Relaxed structures from a DFT study of the aqueous cleavage of the Si-O bond of Si(OH)-O at a corner of the prism Si6O9, on the edge between its two triangles, whose other corners bear H (a cluster model of SiO2) by H3PO4; 3 further explicit waters

They can include metastable forms and fragments. Learned potentials proposed many of the starting structures.

The reactants' complex (15 H, 17 O, 1 P and 6 Si atoms, singlet), relaxed in B3LYP-D4 in a continuum of water:
39
pbc="F F F"
O -2.104 -0.348 -1.355
Si -1.435 -0.166 0.088
O -0.067 -1.076 0.255
Si 1.331 -0.813 1.096
O 1.173 -1.52 2.561
Si 0.158 -1.473 3.841
O 0.105 0.069 4.413
Si -0.899 1.325 4.068
O -0.25 2.192 2.844
Si 0.27 1.982 1.309
O 1.425 0.812 1.302
O -0.966 1.374 0.409
O -2.298 0.639 3.539
Si -2.595 -0.817 2.834
O -1.367 -1.8 3.317
O -2.51 -0.637 1.213
O 0.856 -2.104 -3.519
P 0.896 -0.549 -3.467
O 1.907 -0.196 -2.333
O 1.509 -0.11 -4.86
O -0.432 0.121 -3.339
O 2.103 2.272 -1.742
O -0.472 2.756 -2.434
O 0.022 -3.342 -1.445
H -1.523 -0.199 -2.154
H 2.492 -1.357 0.408
H 0.596 -2.416 4.862
H -1.118 2.18 5.227
H 0.755 3.248 0.78
H -3.899 -1.349 3.21
H 0.504 -2.6 -2.688
H 2.01 0.805 -2.097
H 2.407 -0.436 -5.047
H 1.195 2.599 -1.981
H 2.714 2.742 -2.33
H -0.999 2.71 -1.621
H -0.533 1.85 -2.815
H -0.098 -2.643 -0.769
H -0.86 -3.725 -1.579

The products' complex (15 H, 17 O, 1 P and 6 Si atoms, singlet), relaxed in B3LYP-D4 in a continuum of water:
39
pbc="F F F"
O -1.547 -3.031 1.325
Si -0.791 -1.89 0.499
O -1.613 -1.526 -0.866
Si -1.216 -1.51 -2.457
O -1.138 0.034 -2.977
Si -0.126 1.29 -3.187
O 1.424 0.75 -3.253
Si 2.549 0.504 -2.079
O 2.438 -1.017 -1.516
Si 1.469 -2.327 -1.425
O 0.281 -2.182 -2.553
O 0.708 -2.342 0.026
O 2.143 1.559 -0.874
Si 1.056 2.816 -0.907
O -0.193 2.258 -1.849
O 0.58 3.233 0.572
O -1.286 1.793 1.93
P -0.879 0.422 2.585
O 0.5 0.669 3.261
O -1.884 -0.111 3.533
O -0.601 -0.513 1.357
O -1.995 -2.798 3.888
O 2.593 0.587 1.795
O -2.612 1.759 -0.235
H -1.69 -2.991 2.322
H -2.188 -2.248 -3.256
H -0.484 2.02 -4.398
H 3.897 0.752 -2.579
H 2.256 -3.54 -1.621
H 1.679 3.986 -1.527
H -0.036 2.695 1.123
H 1.328 0.665 2.648
H 2.453 0.926 0.888
H -1.954 -1.81 3.915
H -1.264 -3.102 4.448
H 2.842 -0.344 1.679
H -2.897 0.858 -0.457
H -1.902 1.743 1.099
H -1.902 1.964 -0.874

An intermediate (15 H, 17 O, 1 P and 6 Si atoms, singlet), relaxed in B3LYP-D4 in a continuum of water:
39
pbc="F F F"
O 0.166 1.598 1.893
Si 0.38 0.873 0.41
O 2.038 1.404 0.294
Si 3.056 1.879 -0.86
O 3.96 0.613 -1.407
Si 3.718 -0.868 -2.039
O 2.726 -0.75 -3.35
Si 1.092 -0.776 -3.495
O 0.528 0.753 -3.472
Si 0.575 2.032 -2.437
O 2.147 2.405 -2.138
O -0.089 1.578 -1.028
O 0.523 -1.557 -2.147
Si 1.261 -1.886 -0.687
O 2.876 -1.783 -0.962
O 0.772 -0.748 0.34
O -1.414 0.377 0.611
P -2.301 -0.713 0.059
O -1.955 -2.097 0.668
O -3.784 -0.34 0.276
O -2.208 -0.898 -1.497
O -4.176 0.708 2.536
O -1.672 0.537 3.612
O -1.074 -2.049 3.025
H 0.959 2.048 2.221
H 3.977 2.927 -0.422
H 4.991 -1.486 -2.389
H 0.666 -1.45 -4.716
H -0.133 3.154 -3.047
H 0.913 -3.221 -0.215
H -1.527 0.863 4.514
H -1.565 -2.095 1.64
H -1.348 -1.24 -1.832
H -4.434 1.641 2.467
H -3.987 0.115 1.198
H -1.006 0.999 3.041
H -3.283 0.709 2.972
H -0.107 -2.134 3.032
H -1.26 -1.123 3.332

An intermediate (15 H, 17 O, 1 P and 6 Si atoms, singlet), relaxed in B3LYP-D4 in a continuum of water:
39
pbc="F F F"
O 2.058 -0.78 0.712
Si 0.594 -0.404 -0.439
O -0.663 -0.06 -1.598
Si -2.098 0.695 -1.617
O -3.31 -0.413 -1.528
Si -3.69 -1.671 -0.563
O -3.839 -1.128 0.985
Si -2.74 -0.973 2.195
O -2.106 0.53 2.158
Si -1.279 1.477 1.103
O -2.172 1.636 -0.266
O 0.093 0.709 0.681
O -1.539 -2.052 1.851
Si -1.103 -2.804 0.438
O -2.426 -2.722 -0.531
O 0.133 -1.973 -0.195
O 0.885 0.043 -3.89
P 1.914 0.73 -2.902
O 3.281 0.679 -3.453
O 1.331 2.16 -2.649
O 1.809 -0.04 -1.533
O 3.633 1.374 0.788
O 2.147 3.323 -0.521
O 1.091 -1.45 3.086
H 2.686 -0.009 0.805
H -2.294 1.496 -2.823
H -4.916 -2.312 -1.026
H -3.334 -1.231 3.502
H -1.01 2.771 1.722
H -0.718 -4.191 0.674
H 0.045 -0.16 -3.424
H 1.405 3.577 0.051
H 1.655 2.642 -1.799
H 4.449 1.221 0.284
H 3.93 1.636 1.674
H 2.664 2.66 -0.004
H 1.762 -1.044 1.635
H 1.506 -2.225 3.496
H 0.168 -1.715 2.92

A reactant or product on its own (9 H, 14 O, 1 P and 6 Si atoms, singlet), relaxed in B3LYP-D4 in a continuum of water:
30
pbc="F F F"
O -1.396 3.664 1.96
P -0.421 2.655 1.525
O -0.534 1.341 2.388
O 1.061 3.161 1.595
O -0.577 2.193 0.021
Si -1.676 1.489 -0.964
O -2.572 2.694 -1.55
O -2.539 0.401 -0.108
Si -2.429 -1.238 -0.052
O -1.335 -1.653 1.088
Si 0.202 -2.124 1.317
O 1.14 -0.761 1.505
Si 2.628 -0.414 0.861
O 2.674 1.217 0.7
O 2.682 -1.161 -0.596
Si 1.673 -2.261 -1.283
O 0.773 -2.851 -0.036
O 0.683 -1.504 -2.333
Si -0.822 -0.925 -2.552
O -1.848 -1.692 -1.521
O -0.871 0.661 -2.113
H 0.079 0.608 2.147
H 1.732 2.491 1.286
H -3.271 2.525 -2.201
H -3.722 -1.844 0.238
H 0.294 -2.996 2.482
H 3.711 -0.898 1.717
H 3.488 1.639 0.377
H 2.417 -3.319 -1.956
H -1.224 -1.099 -3.943
